Relaxed structures: Fd-3m YPt2(100) on Cmcm Pd3Te2(010)

2 cells of YPt2(100) on 2 of Pd3Te2(010), with [010] along [100]; the film is strained by +4.4% and +1.5% in the plane and −2.9% along its normal. The learned potential PET-MAD placed the film on the substrate, for up to three pairs of terminations. DFT then relaxed up to 6 Å on each side of the interface, with the rest of the substrate held and the rest of the film rigid, and the same atoms of each slab alone.

The interface (24 Pd, 28 Pt, 16 Te and 14 Y atoms), relaxed in r2SCAN+rVV10:
82
Lattice="7.7499 0 0 0 7.9694 0 0 0 38.4" pbc="T T F"
Pd 1.944 1.994 7.168
Pd 5.819 1.994 7.168
Te 0.005 0.026 7.349
Te 3.88 0.026 7.349
Te 0.008 3.961 7.357
Te 3.883 3.961 7.357
Pd 1.944 5.977 7.891
Pd 5.819 5.977 7.891
Pd 1.935 0.496 9.447
Pd 5.81 0.496 9.447
Pd 1.935 3.491 9.452
Pd 5.81 3.491 9.452
Te 1.939 5.978 10.509
Te 5.814 5.978 10.509
Te 3.873 1.991 10.661
Te 7.748 1.991 10.661
Pd 0 4.525 11.695
Pd 3.875 4.525 11.695
Pd 0 7.429 11.695
Pd 3.875 7.429 11.695
Pd 3.853 2.027 13.316
Pd 7.72 2.007 13.286
Te 1.931 0.031 13.697
Te 1.881 3.963 13.69
Te 5.843 0.069 13.841
Te 5.755 3.968 13.851
Pd 3.799 5.965 14.109
Pd 7.749 5.985 14.155
Pd 0.178 0.493 15.729
Pd 3.795 0.506 15.678
Pd 7.544 3.326 15.783
Pd 4.215 3.311 15.966
Te 3.796 5.956 16.747
Te 7.715 5.861 16.825
Te 1.969 2.103 17.073
Pd 5.869 7.591 17.458
Te 5.65 2.168 18.11
Pd 0.077 3.623 18.639
Pd 1.968 5.708 18.552
Pd 3.429 0.124 18.67
Y 0.501 0.281 18.972
Y 5.1 5.055 19.326
Pt 4.157 2.121 20.382
Pt 0.046 5.753 20.448
Pt 5.664 7.808 20.364
Pt 2.02 3.97 20.554
Y 2.868 6.961 21.233
Y 6.98 2.809 21.268
Pt 0.09 0.036 22.047
Pt 2.236 1.913 22.245
Pt 4.037 4.019 22.224
Pt 5.95 5.993 22.317
Y 4.937 0.923 23.085
Y 1.068 4.912 23.116
Pt 0.136 1.946 24.009
Pt 1.98 7.845 24.025
Pt 5.926 3.938 24.059
Pt 3.99 5.925 24.092
Y 3.012 2.933 24.965
Y 6.887 6.917 24.965
Pt 5.918 1.937 25.892
Pt 0.106 3.929 25.892
Pt 2.043 5.921 25.892
Pt 3.981 7.914 25.892
Y 1.072 0.943 26.795
Y 4.947 4.927 26.795
Pt 3.954 1.888 27.73
Pt 2.079 3.967 27.725
Pt 0.079 5.873 27.73
Pt 5.954 7.952 27.725
Y 6.88 2.938 28.66
Y 3.005 6.922 28.66
Pt 1.961 1.986 29.502
Pt 4.061 3.873 29.511
Pt 5.836 5.97 29.502
Pt 0.186 7.858 29.511
Y 4.936 0.954 30.645
Y 1.061 4.939 30.645
Pt 7.678 1.944 31.212
Pt 6.076 3.939 31.234
Pt 3.803 5.929 31.212
Pt 2.201 7.923 31.234

The strained slab of Fd-3m YPt2(100) alone (28 Pt and 14 Y atoms), relaxed in r2SCAN+rVV10:
42
Lattice="7.7499 0 0 0 7.9694 0 0 0 25.6" pbc="T T F"
Y 6.884 0.604 6.798
Y 4.631 4.802 7.229
Pt 7.573 5.974 7.693
Pt 4.629 2.031 7.958
Pt 1.896 4.434 8.14
Pt 5.06 7.333 8.162
Y 2.324 7.465 8.369
Y 7.035 3.122 9.098
Pt 7.59 0.189 9.575
Pt 2.08 2.08 9.694
Pt 4.015 3.927 9.835
Pt 6.149 5.793 9.978
Y 4.8 0.87 10.613
Y 1.309 5.156 10.734
Pt 2.033 7.869 11.47
Pt 0.167 1.918 11.674
Pt 5.891 3.84 11.723
Pt 4.077 5.884 11.694
Y 3.013 2.927 12.559
Y 6.888 6.912 12.559
Pt 5.919 1.931 13.486
Pt 0.107 3.923 13.486
Pt 2.044 5.915 13.486
Pt 3.982 7.908 13.486
Y 1.073 0.937 14.389
Y 4.947 4.921 14.389
Pt 3.954 1.882 15.323
Pt 2.08 3.962 15.319
Pt 0.079 5.867 15.323
Pt 5.955 7.946 15.319
Y 6.881 2.932 16.253
Y 3.006 6.916 16.253
Pt 1.962 1.98 17.095
Pt 4.062 3.867 17.104
Pt 5.837 5.964 17.095
Pt 0.187 7.852 17.104
Y 4.937 0.949 18.238
Y 1.062 4.933 18.238
Pt 7.679 1.938 18.805
Pt 6.077 3.933 18.828
Pt 3.804 5.923 18.805
Pt 2.202 7.918 18.828

The interface (24 Pd, 28 Pt, 16 Te and 14 Y atoms), relaxed in r2SCAN+rVV10:
82
Lattice="7.7499 0 0 0 7.9694 0 0 0 38.4" pbc="T T F"
Te 1.928 5.978 6.693
Te 5.803 5.978 6.693
Pd 3.863 4.599 8.044
Pd 7.738 4.599 8.044
Pd 3.864 7.362 8.043
Pd 7.739 7.362 8.043
Pd 3.861 1.99 9.555
Pd 7.736 1.99 9.555
Te 1.924 0.086 9.796
Te 5.799 0.086 9.796
Te 1.925 3.894 9.793
Te 5.8 3.894 9.793
Pd 3.863 5.978 10.448
Pd 7.738 5.978 10.448
Pd 0.001 0.536 12.04
Pd 3.876 0.536 12.04
Pd 0 3.45 12.04
Pd 3.875 3.45 12.04
Te 0 5.977 13.021
Te 3.875 5.977 13.021
Te 1.937 1.992 13.244
Te 5.812 1.992 13.244
Pd 1.941 4.519 14.176
Pd 1.952 7.449 14.206
Pd 5.824 4.519 14.256
Pd 5.789 7.402 14.287
Pd 5.744 1.98 15.848
Pd 1.906 1.923 16.04
Te 3.798 3.996 16.124
Te 7.617 0.013 16.253
Te 3.81 7.907 16.399
Te 7.73 3.899 16.507
Pd 1.844 5.934 16.55
Pd 5.711 5.912 16.79
Pd 5.931 0.323 18.295
Pd 2.149 3.676 18.377
Pd 3 0.869 18.907
Te 5.068 2.777 19.015
Pd 6.982 4.655 19.011
Te 1.427 6.64 19.103
Y 4.485 6.071 19.494
Y 0.391 1.848 19.771
Pt 7.097 6.842 20.772
Pt 5.051 0.818 20.928
Pt 3.196 2.846 20.897
Pt 1.154 4.735 20.968
Y 6.127 3.89 21.843
Y 2.366 7.824 21.849
Pt 1.205 2.658 22.637
Pt 5.107 6.643 22.561
Pt 6.987 0.721 22.755
Pt 3.068 4.71 22.819
Y 4.198 1.859 23.641
Y 0.313 5.86 23.607
Pt 1.247 0.779 24.544
Pt 7.086 2.784 24.545
Pt 5.143 4.792 24.537
Pt 3.255 6.81 24.54
Y 2.227 3.794 25.464
Y 6.101 7.779 25.464
Pt 3.195 0.805 26.39
Pt 5.133 2.798 26.39
Pt 7.07 4.79 26.39
Pt 1.258 6.782 26.39
Y 0.286 1.804 27.293
Y 4.161 5.789 27.293
Pt 5.168 0.844 28.223
Pt 3.168 2.749 28.228
Pt 1.293 4.829 28.223
Pt 7.043 6.734 28.228
Y 6.094 3.799 29.158
Y 2.219 7.783 29.158
Pt 7.15 0.75 30.009
Pt 1.176 2.847 30
Pt 3.276 4.734 30.009
Pt 5.051 6.831 30
Y 4.15 1.816 31.143
Y 0.275 5.8 31.143
Pt 1.416 0.815 31.732
Pt 6.892 2.805 31.71
Pt 5.29 4.8 31.732
Pt 3.017 6.79 31.71

The interface (24 Pd, 28 Pt, 16 Te and 14 Y atoms), relaxed in r2SCAN+rVV10:
82
Lattice="7.7499 0 0 0 7.9694 0 0 0 38.4" pbc="T T F"
Pd 1.944 1.994 7.042
Pd 5.819 1.994 7.042
Te 0.005 0.026 7.223
Te 3.88 0.026 7.223
Te 0.008 3.961 7.231
Te 3.883 3.961 7.231
Pd 1.944 5.977 7.765
Pd 5.819 5.977 7.765
Pd 1.935 0.496 9.321
Pd 5.81 0.496 9.321
Pd 1.935 3.491 9.327
Pd 5.81 3.491 9.327
Te 1.939 5.978 10.383
Te 5.814 5.978 10.383
Te 3.873 1.991 10.535
Te 7.748 1.991 10.535
Pd 0 4.525 11.57
Pd 3.875 4.525 11.57
Pd 0 7.429 11.57
Pd 3.875 7.429 11.57
Pd 0.033 2.017 13.166
Pd 3.914 1.952 13.179
Te 5.88 0.001 13.63
Te 1.984 3.972 13.594
Te 5.806 3.976 13.659
Te 1.964 7.963 13.671
Pd 0.037 5.948 14.082
Pd 3.933 5.96 14.059
Pd 3.894 0.401 15.615
Pd 0.019 0.605 15.597
Pd 3.87 3.395 15.641
Pd 7.619 3.51 15.692
Te 3.906 5.91 16.8
Te 0.017 6.037 16.806
Te 5.73 1.854 16.851
Te 1.846 2.398 17.092
Pd 1.888 7.81 17.517
Pd 5.832 5.482 18.493
Pd 4.676 0.282 18.73
Pd 0.766 4.293 18.763
Pt 6.465 2.425 19.254
Pt 2.858 6.076 19.298
Y 3.587 3.16 19.497
Y 0.016 7.559 19.71
Pt 2.872 0.452 20.788
Pt 0.846 2.502 20.876
Pt 6.839 4.549 20.887
Pt 4.841 6.561 20.938
Y 5.636 1.39 21.695
Y 1.833 5.276 21.707
Pt 2.987 2.568 22.528
Pt 6.879 6.598 22.594
Pt 1.065 0.579 22.738
Pt 4.976 4.57 22.752
Y 3.791 7.391 23.541
Y 7.673 3.378 23.564
Pt 6.79 0.492 24.492
Pt 4.853 2.485 24.492
Pt 2.915 4.477 24.492
Pt 0.978 6.469 24.492
Y 1.947 1.488 25.418
Y 5.822 5.473 25.418
Pt 4.853 0.492 26.345
Pt 6.79 2.485 26.345
Pt 0.978 4.477 26.345
Pt 2.915 6.469 26.345
Y 3.772 3.592 27.26
Y 7.647 7.576 27.26
Pt 2.854 0.52 28.149
Pt 6.729 4.505 28.149
Pt 0.961 2.526 28.261
Pt 4.836 6.51 28.261
Y 5.646 1.642 28.966
Y 1.771 5.626 28.966
Pt 0.912 0.383 29.99
Pt 4.787 4.367 29.99
Pt 2.991 2.415 30.078
Pt 6.866 6.4 30.078
Y 7.686 3.52 30.867
Y 3.811 7.504 30.867
Pt 6.374 0.822 31.349
Pt 2.499 4.807 31.349

The strained slab of Fd-3m YPt2(100) alone (28 Pt and 14 Y atoms), relaxed in r2SCAN+rVV10:
42
Lattice="7.7499 0 0 0 7.9694 0 0 0 25.6" pbc="T T F"
Pt 6.345 2.182 6.881
Pt 2.47 6.166 6.881
Y 3.809 3.482 7.362
Y 7.684 7.466 7.362
Pt 2.943 0.568 8.12
Pt 6.819 4.553 8.12
Pt 0.867 2.583 8.232
Pt 4.742 6.567 8.231
Y 5.562 1.275 9.22
Y 1.687 5.26 9.221
Pt 1.002 0.49 9.997
Pt 2.873 2.496 10.004
Pt 4.877 4.475 9.997
Pt 6.748 6.481 10.004
Y 7.589 3.305 10.967
Y 3.714 7.29 10.968
Pt 6.775 0.478 11.874
Pt 4.838 2.47 11.874
Pt 2.9 4.462 11.874
Pt 0.963 6.455 11.874
Y 1.932 1.474 12.8
Y 5.807 5.459 12.8
Pt 4.838 0.478 13.727
Pt 6.775 2.47 13.727
Pt 0.963 4.462 13.727
Pt 2.9 6.455 13.727
Y 3.757 3.577 14.642
Y 7.632 7.562 14.642
Pt 2.839 0.505 15.531
Pt 6.714 4.49 15.531
Pt 0.946 2.511 15.643
Pt 4.821 6.496 15.643
Y 5.631 1.627 16.349
Y 1.756 5.612 16.349
Pt 0.897 0.368 17.373
Pt 4.772 4.353 17.373
Pt 2.976 2.401 17.46
Pt 6.851 6.385 17.46
Y 7.671 3.505 18.249
Y 3.796 7.49 18.249
Pt 6.359 0.808 18.731
Pt 2.484 4.792 18.731
